Relaxed point defects in Ra3Sb4 (Fdd2)

Each is one defect in a periodic cell, named by the atoms that it adds and removes. Nearby atoms may have rearranged, and its site needn't be the most stable one. Unless it was free, the lattice is the bulk crystal's, which may come from another functional.

One Ra vacancy (Ra23Sb32, charge -2), loosely relaxed in r2SCAN+rVV10:
55
Lattice="0 0 13.7153 8.4735 -10.2754 6.8576 8.4735 10.2754 6.8576" pbc="T T T"
Sb 1.46 -0.03 3.367
Sb 5.677 -1.652 4.988
Ra 4.247 1.703 4.97
Ra 4.219 -5.104 5.169
Sb 5.716 5.197 5.169
Sb 6.993 -6.716 6.757
Ra 0.01 0.007 6.796
Sb 7 0.064 6.862
Ra 4.167 -1.667 8.401
Sb 2.771 1.669 8.419
Sb 5.685 -5.013 8.624
Ra 8.534 -6.905 10.017
Ra 8.414 6.898 10.012
Sb 9.923 -3.465 10.15
Sb 7.018 3.464 10.161
Sb 1.445 -0.035 10.32
Ra 8.483 0.007 10.266
Sb 5.687 -1.666 11.852
Ra 12.775 -1.667 11.869
Ra 4.178 1.697 11.88
Sb 11.245 1.672 11.864
Ra 4.268 -5.167 12.024
Sb 11.242 -5.19 12.011
Sb 5.713 5.188 12.02
Sb 7.077 -6.793 13.594
Ra 8.44 -3.45 13.553
Ra 8.496 3.443 13.561
Sb 9.853 6.795 13.59
Sb 9.955 -0.063 13.738
Sb 7.001 0.057 13.731
Ra 4.103 -1.701 15.209
Ra 12.84 1.715 15.213
Sb 14.017 -1.702 15.335
Sb 2.913 1.695 15.335
Ra 12.69 -5.149 15.428
Ra 4.268 5.141 15.418
Sb 5.728 -5.079 15.459
Sb 11.22 5.084 15.454
Sb 9.872 -3.487 17.012
Sb 7.061 3.49 17.029
Ra 8.487 -6.9 17.089
Ra 8.476 -0.001 17.147
Sb 15.49 0.024 17.079
Ra 8.468 6.888 17.086
Ra 12.699 -1.701 18.698
Sb 11.267 1.667 18.73
Sb 11.237 -5.186 18.874
Ra 8.434 -3.415 20.416
Ra 8.516 3.404 20.432
Sb 9.947 6.7 20.459
Sb 9.949 -0.058 20.591
Sb 14.173 -1.672 22.127
Ra 12.781 1.68 22.123
Sb 11.265 5 22.333
Sb 15.497 0.032 24.036

One Ra vacancy (Ra23Sb32, charge -1, atomic moments summing to 0.4 μB), relaxed in r2SCAN+rVV10:
55
Lattice="0 0 13.7153 8.4735 -10.2754 6.8576 8.4735 10.2754 6.8576" pbc="T T T"
Sb 1.454 -0.03 3.356
Sb 5.666 -1.653 4.986
Ra 4.226 1.702 5.011
Ra 4.223 -5.111 5.156
Sb 5.704 5.181 5.16
Sb 7.006 -6.727 6.759
Ra 0.005 0.002 6.816
Sb 7.002 0.051 6.865
Ra 4.161 -1.69 8.415
Sb 2.739 1.672 8.439
Sb 5.689 -5.011 8.611
Ra 4.225 5.08 8.559
Ra 8.505 -6.872 10.058
Sb 9.931 -3.45 10.146
Ra 8.441 6.877 10.061
Sb 7.015 3.449 10.162
Ra 8.484 0.005 10.279
Sb 1.448 -0.04 10.359
Sb 5.689 -1.662 11.845
Ra 12.739 -1.683 11.864
Ra 4.214 1.691 11.853
Sb 11.25 1.673 11.864
Ra 4.257 -5.161 12.007
Sb 11.238 -5.189 11.996
Sb 5.717 5.193 11.998
Sb 7.08 -6.808 13.613
Ra 8.445 -3.428 13.557
Ra 8.5 3.43 13.56
Sb 9.856 6.809 13.595
Sb 9.95 -0.058 13.732
Sb 7.003 0.057 13.726
Ra 4.118 -1.713 15.202
Ra 12.816 1.721 15.211
Sb 14.108 -1.702 15.299
Sb 2.808 1.701 15.285
Ra 4.268 5.177 15.417
Sb 5.724 -5.095 15.471
Sb 11.226 5.099 15.459
Sb 9.943 -3.469 16.988
Sb 7.002 3.464 17.005
Ra 8.473 -6.886 17.086
Ra 8.48 0.007 17.128
Sb 15.487 0.029 17.078
Ra 8.475 6.878 17.085
Ra 12.708 -1.699 18.739
Sb 11.273 1.664 18.724
Sb 11.253 -5.18 18.869
Ra 8.43 -3.42 20.411
Ra 8.511 3.413 20.411
Sb 9.938 6.72 20.463
Sb 9.949 -0.047 20.594
Sb 14.199 -1.668 22.138
Ra 12.791 1.691 22.135
Sb 11.262 4.999 22.32
Sb 15.507 0.039 24.06

One Sb vacancy (Ra24Sb31, charge +1), relaxed in r2SCAN+rVV10:
55
Lattice="0 0 13.7153 8.4735 -10.2754 6.8576 8.4735 10.2754 6.8576" pbc="T T T"
Sb 1.49 -0.073 3.462
Sb 5.606 -1.607 4.991
Ra 4.207 1.777 5.03
Sb 5.708 5.214 5.186
Sb 7.11 -6.785 6.788
Sb 6.96 0.099 6.855
Ra 8.479 10.258 6.867
Ra 4.196 -1.698 8.421
Sb 2.758 1.631 8.479
Ra 4.197 5.079 8.532
Sb 5.75 -5.065 8.612
Ra 8.441 6.82 10.14
Ra 8.538 -6.873 10.192
Sb 6.984 3.506 10.153
Sb 1.457 -0.102 10.326
Ra 8.42 0.239 10.25
Sb 5.853 -1.744 11.789
Sb 11.275 -5.023 11.862
Ra 12.772 -1.686 11.931
Ra 4.262 1.664 11.851
Sb 11.289 1.652 11.88
Ra 12.728 5.103 12.003
Sb 5.672 5.194 12.03
Sb 7.024 -6.819 13.603
Ra 8.512 -3.506 13.628
Ra 8.511 3.416 13.568
Sb 9.929 6.782 13.582
Sb 9.968 -0.11 13.699
Sb 7.046 0.023 13.699
Ra 8.459 10.238 13.731
Ra 4.232 -1.7 15.242
Sb 14.15 -1.67 15.321
Sb 2.777 1.664 15.303
Ra 12.75 1.708 15.289
Ra 4.274 5.108 15.446
Sb 11.272 5.074 15.445
Sb 5.708 -5.089 15.466
Ra 8.492 -6.887 16.999
Sb 9.918 -3.483 17.006
Sb 6.998 3.476 17.021
Ra 8.455 6.814 16.996
Ra 8.446 0.029 17.12
Sb 15.497 0.047 17.174
Ra 12.669 -1.715 18.705
Sb 11.249 1.633 18.757
Sb 11.215 -5.21 18.904
Ra 12.719 5.12 18.88
Ra 8.312 -3.377 20.229
Ra 8.507 3.446 20.414
Sb 9.922 6.799 20.449
Sb 9.893 -0.077 20.607
Ra 12.735 1.699 22.119
Sb 14.104 -1.695 22.184
Sb 11.245 5.07 22.313
Sb 15.475 0.04 24.024

One Sb vacancy (Ra24Sb31, charge -1), relaxed in r2SCAN+rVV10:
55
Lattice="0 0 13.7153 8.4735 -10.2754 6.8576 8.4735 10.2754 6.8576" pbc="T T T"
Ra 0.022 -0.004 0.019
Sb 1.501 -0.084 3.47
Sb 5.621 -1.71 4.982
Ra 4.32 1.674 5.075
Sb 5.73 5.214 5.194
Sb 7.018 -6.792 6.736
Sb 7.079 -0.08 6.859
Ra 0.011 0.004 6.861
Ra 4.214 -1.646 8.372
Sb 2.74 1.711 8.49
Sb 5.706 -5.041 8.577
Ra 8.508 -6.842 10.128
Sb 9.9 -3.459 10.14
Ra 8.447 6.823 10.09
Ra 8.356 -0.048 10.228
Sb 7.001 3.463 10.168
Sb 1.447 -0.047 10.327
Ra 12.669 -1.682 11.849
Sb 11.188 1.661 11.753
Sb 5.652 -1.66 11.896
Ra 4.258 1.72 11.875
Sb 11.26 -5.176 12.013
Ra 12.701 5.129 11.974
Sb 5.724 5.226 12.033
Sb 7.112 -6.782 13.613
Ra 8.448 -3.393 13.581
Ra 8.504 3.427 13.552
Sb 9.883 6.821 13.561
Sb 9.932 -0.023 13.703
Sb 7.005 0.07 13.763
Ra 4.211 -1.728 15.291
Sb 14.158 -1.664 15.296
Sb 2.81 1.663 15.342
Ra 12.706 1.724 15.321
Sb 5.71 -5.085 15.436
Ra 12.717 -5.124 15.448
Sb 11.236 5.102 15.404
Ra 4.245 5.127 15.451
Ra 8.484 -6.805 17.023
Sb 7.014 3.483 17.031
Ra 8.459 6.842 16.986
Sb 9.934 -3.423 17.058
Sb 15.503 0.066 17.156
Ra 8.527 0.048 17.26
Ra 12.697 -1.625 18.705
Sb 11.36 1.655 18.728
Ra 12.707 5.022 18.816
Sb 11.265 -5.162 18.903
Ra 8.411 -3.422 20.421
Ra 8.573 3.269 20.354
Sb 9.895 6.744 20.409
Ra 12.766 1.692 21.986
Sb 14.159 -1.679 22.165
Sb 11.244 5.047 22.277
Sb 15.461 0.084 24.027

One interstitial Sb atom (Ra24Sb33, charge +1), loosely relaxed in r2SCAN+rVV10:
57
Lattice="0 0 13.7153 8.4735 -10.2754 6.8576 8.4735 10.2754 6.8576" pbc="T T T"
Sb 1.461 -0.078 3.459
Sb 5.708 -1.658 4.983
Ra 4.253 1.658 5.006
Ra 4.219 -5.068 5.162
Sb 5.644 5.218 5.185
Sb 7.06 -6.739 6.745
Sb 6.961 0.091 6.858
Ra 4.217 -1.666 8.423
Sb 2.774 1.67 8.483
Sb 5.727 -5.028 8.596
Ra 4.249 5.14 8.64
Ra 8.462 -6.887 10.148
Sb 7.027 3.505 10.228
Ra 8.449 6.849 10.178
Sb 9.893 -3.534 10.318
Sb 1.44 -0.067 10.325
Ra 8.526 0.097 10.269
Sb 5.778 -1.641 11.821
Ra 4.285 1.694 11.849
Sb 11.296 1.757 11.902
Ra 4.292 -5.053 12.026
Ra 12.697 -1.655 12.009
Sb 5.661 5.222 12.08
Sb 11.233 -5.306 12.157
Sb 7.037 -6.752 13.606
Ra 8.502 3.474 13.6
Ra 8.498 -10.191 13.689
Ra 8.454 -3.387 13.682
Sb 9.956 0.017 13.737
Ra 16.921 0.022 13.743
Sb 7.032 0.101 13.705
Sb 9.864 6.868 13.651
Ra 4.227 -1.681 15.26
Sb 14.167 -1.653 15.316
Sb 2.746 1.649 15.317
Ra 12.773 1.75 15.255
Ra 4.168 4.952 15.44
Sb 5.697 -5.057 15.481
Sb 11.261 5.119 15.469
Ra 8.464 -6.835 17.02
Sb 9.877 -3.499 17.058
Ra 8.479 0.052 17.091
Sb 6.976 3.489 17.068
Ra 8.493 6.779 17.095
Sb 15.46 0.066 17.183
Ra 12.56 -1.663 18.616
Sb 11.279 1.856 18.587
Sb 11.214 -5.274 18.878
Ra 8.487 -3.372 20.419
Sb 9.889 0.208 20.425
Ra 8.462 3.532 20.471
Sb 9.928 6.852 20.477
Sb 14.318 -1.91 22.038
Ra 12.735 1.764 22.126
Sb 11.473 -1.801 22.263
Sb 11.245 5.105 22.326
Sb 15.481 0.013 24.001

One interstitial Sb atom (Ra24Sb33, charge +3), loosely relaxed in r2SCAN+rVV10:
57
Lattice="0 0 13.7153 8.4735 -10.2754 6.8576 8.4735 10.2754 6.8576" pbc="T T T"
Sb 1.521 -0.064 3.465
Sb 5.69 -1.674 5.047
Ra 4.283 1.714 4.999
Ra 4.272 -5.172 5.121
Sb 5.758 5.178 5.147
Sb 7.099 -6.786 6.751
Sb 7.013 0.154 6.816
Ra 0.007 -0.003 6.86
Ra 4.252 -1.666 8.373
Sb 2.816 1.67 8.432
Ra 4.289 5.133 8.56
Sb 5.603 -5.398 8.658
Sb 10.206 -3.22 10.014
Sb 7.34 -3.261 10.068
Sb 7.04 3.509 10.145
Ra 8.502 6.837 10.11
Ra 8.608 -6.888 10.172
Ra 8.468 0.229 10.228
Sb 1.524 -0.048 10.292
Ra 4.294 1.766 11.825
Sb 5.627 -1.748 11.893
Sb 11.288 1.664 11.92
Sb 11.343 -5.109 11.963
Ra 12.846 -1.643 12.01
Sb 5.736 5.222 12
Ra 8.499 3.441 13.521
Sb 7.085 -6.845 13.627
Sb 9.96 6.84 13.552
Ra 8.536 -3.515 13.687
Sb 9.952 -0.095 13.706
Ra 0.088 -0.038 13.74
Sb 7.077 0.012 13.705
Sb 14.229 -1.677 15.336
Sb 2.851 1.639 15.3
Ra 4.271 -1.725 15.381
Ra 12.719 1.585 15.359
Ra 4.332 5.044 15.372
Sb 11.174 5.143 15.434
Sb 5.765 -5.106 15.454
Ra 8.559 -6.841 17.011
Sb 9.988 -3.471 16.99
Sb 7.1 3.482 17.011
Ra 8.496 6.854 17.071
Ra 8.505 -0.008 17.152
Sb 15.544 0.069 17.167
Ra 12.735 -1.711 18.741
Sb 11.306 1.626 18.768
Sb 11.292 -5.19 18.859
Ra 12.734 5.008 18.902
Ra 8.46 -3.403 20.271
Ra 8.573 3.455 20.414
Sb 10.02 6.812 20.455
Sb 9.93 -0.064 20.605
Sb 14.181 -1.742 22.223
Ra 12.772 1.667 22.153
Sb 11.306 5.05 22.302
Sb 15.537 0.038 24.023

One interstitial Sb atom (Ra24Sb33, charge -1), relaxed in r2SCAN+rVV10:
57
Lattice="0 0 13.7153 8.4735 -10.2754 6.8576 8.4735 10.2754 6.8576" pbc="T T T"
Sb 1.48 -0.142 3.389
Ra 4.271 1.734 4.895
Sb 5.61 -1.679 5
Sb 5.753 5.259 5.1
Sb 7.015 -6.86 6.718
Ra 0.168 -0.082 6.835
Sb 6.949 0.038 6.855
Ra 4.253 -1.882 8.441
Sb 5.698 -5.173 8.599
Sb 3.207 1.457 8.583
Sb 9.907 -3.258 9.91
Ra 8.598 -6.822 10.129
Sb 6.953 3.453 10.14
Ra 8.389 6.819 10.126
Ra 8.411 0.024 10.271
Sb 1.481 -0.158 10.38
Sb 11.294 -4.958 11.799
Ra 12.714 -1.621 11.786
Sb 5.639 -1.686 11.872
Sb 11.203 1.676 11.864
Ra 4.247 1.709 11.97
Ra 12.715 5.082 11.96
Sb 5.673 5.192 11.99
Ra 8.463 -3.501 13.54
Ra 8.466 3.394 13.535
Sb 6.968 -6.858 13.567
Sb 9.927 6.733 13.564
Sb 9.943 -0.101 13.726
Sb 7.005 -0.002 13.741
Sb 10.155 -7.089 13.783
Ra 4.163 -1.795 15.249
Sb 14.124 -1.644 15.298
Sb 2.777 1.642 15.282
Ra 12.718 1.667 15.286
Sb 5.646 -5.156 15.416
Ra 12.671 -5.079 15.376
Sb 11.218 4.985 15.43
Ra 8.541 -6.85 16.956
Sb 9.895 -3.407 17.01
Sb 7.026 3.492 16.97
Ra 8.456 6.838 16.958
Ra 8.432 0.002 17.135
Sb 15.505 0.055 17.166
Ra 12.661 -1.683 18.703
Sb 11.196 1.679 18.711
Sb 11.219 -5.186 18.831
Ra 12.629 5.12 18.885
Ra 8.386 -3.457 20.361
Ra 8.443 3.41 20.415
Sb 9.81 6.771 20.425
Sb 9.895 -0.075 20.591
Ra 8.462 10.247 20.558
Sb 14.21 -1.638 22.095
Ra 12.689 1.691 22.105
Ra 12.721 -5.094 22.217
Sb 11.099 5.054 22.306
Sb 15.518 0.083 23.968

One interstitial Sb atom (Ra24Sb33, charge -3), loosely relaxed in r2SCAN+rVV10:
57
Lattice="0 0 13.7153 8.4735 -10.2754 6.8576 8.4735 10.2754 6.8576" pbc="T T T"
Sb 1.445 -0.118 3.543
Sb 5.675 -1.729 4.958
Ra 4.258 1.662 5.072
Ra 4.228 -5.064 5.21
Sb 5.599 5.17 5.175
Sb 7.039 -6.68 6.798
Ra 8.46 -10.192 6.892
Sb 6.877 0.059 6.875
Ra 4.178 -1.62 8.421
Sb 2.704 1.709 8.492
Sb 5.735 -4.957 8.672
Ra 4.293 5.13 8.669
Sb 7.046 3.401 10.145
Ra 8.456 -6.879 10.197
Ra 8.588 0.079 10.2
Ra 8.38 6.805 10.171
Sb 9.958 -3.618 10.373
Sb 1.506 -0.065 10.418
Ra 12.718 -1.674 11.844
Sb 5.767 -1.604 11.84
Ra 4.299 1.766 11.834
Sb 11.285 1.776 11.896
Ra 4.282 -5.024 12.035
Sb 5.677 5.353 12.14
Sb 11.116 -5.41 12.305
Sb 7.043 -6.749 13.644
Ra 8.456 3.516 13.565
Sb 9.854 6.873 13.618
Ra 8.454 -3.367 13.651
Sb 9.96 0.009 13.734
Sb 7.024 0.131 13.734
Sb 14.164 -1.634 15.24
Ra 12.783 1.792 15.236
Ra 4.223 -1.669 15.276
Sb 2.754 1.611 15.379
Sb 5.71 -5.007 15.499
Sb 11.224 5.125 15.479
Sb 9.859 -3.502 17.045
Ra 8.374 6.897 17.034
Ra 8.487 -6.848 17.065
Sb 7.006 3.463 17.055
Ra 8.459 0.054 17.172
Sb 15.464 0.063 17.171
Ra 12.516 -1.591 18.525
Sb 11.292 1.975 18.547
Sb 11.244 -5.216 18.906
Sb 10.019 0.175 20.391
Ra 8.456 3.465 20.442
Ra 8.534 -3.301 20.495
Sb 9.905 6.852 20.493
Ra 16.843 0.027 20.708
Sb 14.375 -2.527 21.369
Sb 11.694 -1.691 22.125
Ra 12.813 1.705 22.137
Ra 12.541 -5.324 22.371
Sb 11.248 5.098 22.351
Sb 15.558 0.158 24.166

One interstitial Sb atom (Ra24Sb33, charge +2, atomic moments summing to 0.4 μB), loosely relaxed in r2SCAN+rVV10:
57
Lattice="0 0 13.7153 8.4735 -10.2754 6.8576 8.4735 10.2754 6.8576" pbc="T T T"
Sb 1.453 -0.071 3.456
Sb 5.702 -1.675 4.975
Ra 4.225 1.681 4.991
Ra 4.226 -5.096 5.167
Sb 5.655 5.232 5.172
Sb 7.047 -6.75 6.742
Ra 8.46 -10.256 6.868
Sb 6.926 0.045 6.855
Ra 4.219 -1.685 8.464
Sb 2.778 1.674 8.462
Sb 5.726 -5.038 8.593
Ra 8.468 -6.9 10.144
Sb 9.863 -3.474 10.247
Sb 7.016 3.514 10.228
Ra 8.448 6.859 10.187
Sb 1.446 -0.052 10.311
Ra 8.512 0.121 10.279
Sb 5.76 -1.644 11.845
Ra 4.289 1.707 11.856
Sb 11.283 1.752 11.918
Ra 4.299 -5.068 12.039
Ra 12.701 -1.62 11.996
Sb 11.249 -5.222 12.092
Sb 5.65 5.225 12.07
Sb 7.033 -6.75 13.6
Ra 8.499 3.484 13.602
Ra 8.502 -10.181 13.672
Ra 8.458 -3.389 13.679
Sb 9.95 0.007 13.743
Sb 7.02 0.105 13.715
Sb 9.885 6.872 13.658
Ra 4.231 -1.683 15.256
Sb 14.169 -1.656 15.311
Sb 2.75 1.647 15.312
Ra 12.767 1.738 15.263
Ra 4.172 4.929 15.399
Sb 5.701 -5.054 15.478
Ra 12.705 -5.122 15.497
Sb 11.267 5.122 15.472
Ra 8.458 -6.848 17.025
Sb 9.866 -3.474 17.066
Ra 8.458 0.047 17.117
Sb 6.993 3.485 17.086
Ra 8.535 6.78 17.123
Sb 15.466 0.062 17.178
Ra 12.59 -1.681 18.591
Sb 11.277 1.783 18.656
Sb 11.203 -5.272 18.856
Ra 8.476 -3.405 20.417
Sb 9.834 0.256 20.522
Ra 8.438 3.557 20.518
Sb 9.925 6.841 20.48
Sb 14.37 -1.944 22.018
Sb 11.53 -1.796 22.21
Ra 12.761 1.754 22.162
Sb 11.249 5.099 22.321
Sb 15.493 -0.006 23.982

One interstitial Sb atom (Ra24Sb33, charge -2, atomic moments summing to 0.4 μB), loosely relaxed in r2SCAN+rVV10:
57
Lattice="0 0 13.7153 8.4735 -10.2754 6.8576 8.4735 10.2754 6.8576" pbc="T T T"
Sb 1.441 -0.116 3.54
Sb 5.708 -1.7 4.969
Ra 4.254 1.656 5.068
Ra 4.241 -5.061 5.194
Sb 5.626 5.197 5.183
Sb 7.032 -6.696 6.791
Ra 8.457 -10.209 6.889
Sb 6.935 0.067 6.87
Ra 4.189 -1.629 8.427
Sb 2.732 1.692 8.486
Sb 5.726 -4.969 8.661
Ra 4.285 5.129 8.684
Ra 8.46 -6.886 10.194
Ra 8.586 0.11 10.213
Sb 7.047 3.428 10.163
Ra 8.391 6.818 10.168
Sb 9.961 -3.596 10.334
Sb 1.505 -0.065 10.407
Sb 5.788 -1.614 11.825
Ra 4.311 1.745 11.83
Ra 12.735 -1.664 11.856
Sb 11.297 1.78 11.901
Ra 4.279 -5.022 12.036
Sb 5.668 5.377 12.162
Sb 11.184 -5.355 12.268
Sb 7.047 -6.753 13.636
Ra 8.472 -3.378 13.65
Ra 8.471 3.504 13.568
Sb 9.874 6.88 13.619
Sb 9.971 0.011 13.726
Sb 7.031 0.124 13.722
Ra 12.781 1.78 15.242
Ra 4.217 -1.673 15.277
Sb 14.165 -1.642 15.267
Sb 2.749 1.599 15.376
Sb 5.708 -5.027 15.496
Ra 4.083 4.896 15.506
Sb 11.23 5.132 15.485
Ra 8.372 6.892 17.02
Ra 8.476 -6.852 17.053
Sb 9.84 -3.5 17.053
Ra 8.459 0.073 17.138
Sb 6.992 3.472 17.066
Sb 15.462 0.058 17.194
Ra 12.487 -1.59 18.514
Sb 11.28 1.97 18.554
Sb 11.24 -5.214 18.9
Sb 9.974 0.193 20.378
Ra 8.521 -3.334 20.476
Ra 8.455 3.497 20.469
Sb 9.916 6.856 20.488
Ra 16.838 0.017 20.693
Sb 14.277 -2.487 21.419
Ra 12.815 1.684 22.129
Sb 11.581 -1.743 22.211
Sb 11.251 5.1 22.344
Sb 15.558 0.156 24.156

Ra in place of one Sb atom (Ra25Sb31, charge +1), loosely relaxed in r2SCAN+rVV10:
56
Lattice="0 0 13.7153 8.4735 -10.2754 6.8576 8.4735 10.2754 6.8576" pbc="T T T"
Sb 1.558 -0.038 3.473
Sb 5.505 -1.671 5.028
Ra 4.341 1.73 5.142
Sb 5.709 5.291 5.229
Ra 7.999 -3.773 6.482
Sb 6.781 -7.028 6.653
Sb 7.164 -0.215 6.884
Ra 4.18 -1.681 8.409
Sb 2.795 1.745 8.497
Sb 5.578 -5.223 8.562
Ra 8.521 -6.796 10.056
Sb 9.84 -3.396 10.069
Ra 8.534 6.83 10.053
Sb 6.917 3.524 10.17
Sb 1.453 -0.015 10.273
Ra 8.069 0.041 10.327
Sb 11.014 1.642 11.615
Ra 12.65 -1.583 11.815
Ra 4.189 1.829 11.906
Sb 11.245 -5.099 11.982
Sb 5.476 -1.618 11.982
Ra 12.547 5.053 11.956
Sb 5.764 5.308 12.053
Ra 8.434 -3.329 13.544
Sb 7.208 -6.692 13.602
Ra 8.425 3.441 13.585
Sb 9.827 6.816 13.593
Ra 8.504 -10.219 13.672
Ra 0.172 0.037 13.665
Sb 9.86 0.015 13.656
Sb 6.92 0.115 13.781
Sb 14.351 -1.64 15.083
Ra 4.207 -1.71 15.332
Ra 12.621 1.633 15.345
Sb 5.793 -4.991 15.444
Ra 12.664 -5.041 15.448
Sb 2.876 1.717 15.379
Sb 11.138 5.047 15.421
Ra 4.3 5.109 15.496
Ra 8.565 -6.742 17.016
Sb 15.633 0.155 16.99
Ra 8.432 6.882 17.015
Sb 9.959 -3.243 17.134
Sb 7.051 3.526 17.135
Ra 8.437 0.115 17.235
Ra 13.055 -1.623 18.319
Ra 12.718 4.952 18.822
Sb 11.367 1.488 18.91
Sb 11.285 -4.912 19.024
Sb 9.935 6.754 20.382
Ra 8.572 3.276 20.452
Ra 10.654 -1.325 21.008
Sb 14.13 -1.624 22.093
Ra 12.957 1.901 22.08
Sb 11.319 5.112 22.241
Sb 15.486 0.103 24.006

Ra in place of one Sb atom (Ra25Sb31, charge +3), loosely relaxed in r2SCAN+rVV10:
56
Lattice="0 0 13.7153 8.4735 -10.2754 6.8576 8.4735 10.2754 6.8576" pbc="T T T"
Ra 0.076 -0.01 0.113
Sb 1.526 -0.069 3.562
Sb 5.452 -1.596 4.934
Ra 4.164 1.841 5.098
Sb 5.742 5.145 5.203
Sb 7.027 -6.879 6.74
Sb 6.879 0.02 6.79
Ra 4.139 -1.788 8.411
Sb 5.707 -5.139 8.57
Sb 2.793 1.59 8.554
Ra 10.707 -1.891 9.707
Ra 8.539 -6.849 10.169
Ra 7.954 0.568 10.151
Sb 6.899 3.705 10.174
Ra 8.532 6.878 10.176
Sb 1.446 -0.13 10.385
Sb 11.242 1.386 11.602
Sb 5.853 -1.801 11.715
Sb 11.319 -4.881 11.761
Ra 4.198 1.724 11.914
Ra 12.657 4.966 11.96
Sb 5.656 5.307 12.109
Ra 13.21 -1.735 12.368
Sb 9.969 -0.257 13.522
Ra 8.508 3.351 13.519
Sb 7.042 -6.845 13.586
Ra 8.485 -3.576 13.633
Sb 7.061 -0.032 13.607
Sb 9.88 6.703 13.605
Ra 8.472 10.187 13.822
Ra 4.217 -1.725 15.189
Ra 12.71 1.612 15.26
Ra 12.604 -5.186 15.366
Sb 2.804 1.641 15.374
Ra 4.408 4.864 15.423
Sb 11.231 4.965 15.429
Sb 5.716 -5.103 15.46
Sb 14.254 -1.655 15.548
Ra 8.513 -6.882 16.996
Sb 9.946 -3.462 16.975
Ra 8.393 -0.016 17.047
Ra 8.494 6.777 17.002
Sb 7.094 3.42 17.093
Sb 15.54 0.144 17.316
Sb 11.17 1.615 18.695
Ra 12.656 -1.675 18.755
Ra 12.722 5.076 18.841
Sb 11.199 -5.141 18.949
Ra 8.11 -3.469 20.033
Sb 9.924 6.792 20.447
Sb 9.792 -0.099 20.525
Ra 8.507 3.444 20.46
Ra 12.774 1.738 21.989
Sb 14.037 -1.739 22.329
Sb 11.263 5.067 22.292
Sb 15.467 0.085 24.084

Ra in place of one Sb atom (Ra25Sb31, charge +2, atomic moments summing to 0.4 μB), loosely relaxed in r2SCAN+rVV10:
56
Lattice="0 0 13.7153 8.4735 -10.2754 6.8576 8.4735 10.2754 6.8576" pbc="T T T"
Sb 1.55 -0.018 3.454
Sb 5.566 -1.719 5.049
Ra 4.325 1.755 5.098
Sb 5.695 5.282 5.223
Ra 8.052 -3.816 6.564
Sb 6.779 -7.036 6.656
Sb 7.141 -0.196 6.844
Ra 4.147 -1.724 8.51
Sb 2.815 1.735 8.483
Sb 5.569 -5.239 8.566
Ra 8.515 -6.797 10.065
Sb 9.827 -3.4 10.074
Ra 8.518 6.848 10.058
Sb 6.938 3.539 10.159
Sb 1.443 -0.002 10.256
Ra 8.092 0.056 10.343
Sb 11.016 1.64 11.641
Ra 12.649 -1.594 11.819
Ra 4.192 1.827 11.91
Sb 11.24 -5.105 11.977
Sb 5.493 -1.632 11.978
Ra 12.544 5.003 11.954
Sb 5.758 5.308 12.039
Ra 8.425 -3.327 13.537
Sb 7.195 -6.691 13.623
Ra 8.426 3.462 13.577
Sb 9.902 6.854 13.572
Ra 8.492 -10.214 13.675
Ra 0.166 0.042 13.665
Sb 9.852 0.005 13.661
Sb 6.914 0.116 13.773
Sb 14.359 -1.654 15.077
Ra 4.182 -1.696 15.312
Ra 12.613 1.614 15.327
Sb 2.886 1.716 15.363
Sb 11.142 5.046 15.418
Sb 5.778 -4.994 15.451
Ra 12.659 -5.026 15.453
Ra 4.295 5.101 15.483
Ra 8.563 -6.751 17.01
Sb 15.631 0.149 16.977
Ra 8.425 6.891 17.023
Sb 7.047 3.526 17.129
Sb 9.925 -3.235 17.157
Ra 8.487 0.168 17.164
Ra 13.054 -1.627 18.307
Ra 12.71 4.947 18.831
Sb 11.282 -4.915 19.018
Sb 11.32 1.48 18.952
Sb 9.954 6.776 20.383
Ra 8.559 3.352 20.454
Ra 10.689 -1.341 21.034
Sb 14.149 -1.63 22.067
Ra 12.948 1.883 22.11
Sb 11.309 5.116 22.24
Sb 15.479 0.107 23.985

Sb in place of one Ra atom (Ra23Sb33, charge +1), relaxed in r2SCAN+rVV10:
56
Lattice="0 0 13.7153 8.4735 -10.2754 6.8576 8.4735 10.2754 6.8576" pbc="T T T"
Sb 1.463 -0.084 3.406
Sb 5.669 -1.643 5.004
Ra 4.199 1.721 5.016
Sb 5.694 5.193 5.109
Ra 4.259 -5.131 5.207
Sb 7.196 -6.794 6.942
Sb 6.984 0.089 6.872
Ra 4.19 -1.664 8.425
Sb 2.788 1.672 8.464
Ra 4.257 5.152 8.56
Sb 5.685 -5.026 8.686
Sb 8.734 -6.702 9.424
Sb 9.709 -3.945 10.035
Sb 7.025 3.488 10.138
Ra 8.443 6.833 10.145
Sb 1.469 -0.074 10.307
Ra 8.446 0.047 10.279
Ra 4.269 1.736 11.822
Ra 12.728 -1.728 11.877
Sb 5.652 -1.649 11.88
Sb 11.304 1.646 11.912
Sb 11.236 -5.247 12.04
Sb 5.711 5.202 12.005
Ra 4.291 -5.189 12.056
Ra 8.39 -3.518 13.536
Ra 8.531 3.426 13.549
Sb 9.921 6.813 13.575
Ra 8.442 -10.154 13.692
Sb 6.994 -6.776 13.696
Sb 9.957 -0.128 13.715
Sb 7.018 0.054 13.728
Ra 4.216 -1.715 15.281
Sb 14.151 -1.672 15.319
Sb 2.5 1.942 15.325
Ra 12.753 1.713 15.358
Sb 11.252 5.082 15.449
Ra 4.302 5.174 15.391
Sb 5.69 -5.077 15.569
Ra 8.537 -6.864 17.002
Sb 9.915 -3.462 17.011
Sb 6.996 3.431 17.002
Ra 8.455 6.837 16.97
Ra 8.474 -0.011 17.134
Sb 15.529 0.105 17.133
Ra 12.705 -1.681 18.697
Sb 11.244 1.664 18.751
Sb 11.252 -5.175 18.872
Ra 8.439 -3.385 20.362
Ra 8.495 3.45 20.405
Sb 9.938 6.79 20.451
Ra 8.469 10.15 20.546
Sb 9.923 -0.051 20.605
Sb 14.135 -1.653 22.166
Ra 12.727 1.719 22.16
Sb 11.223 5.07 22.363
Sb 15.483 0.052 24.032
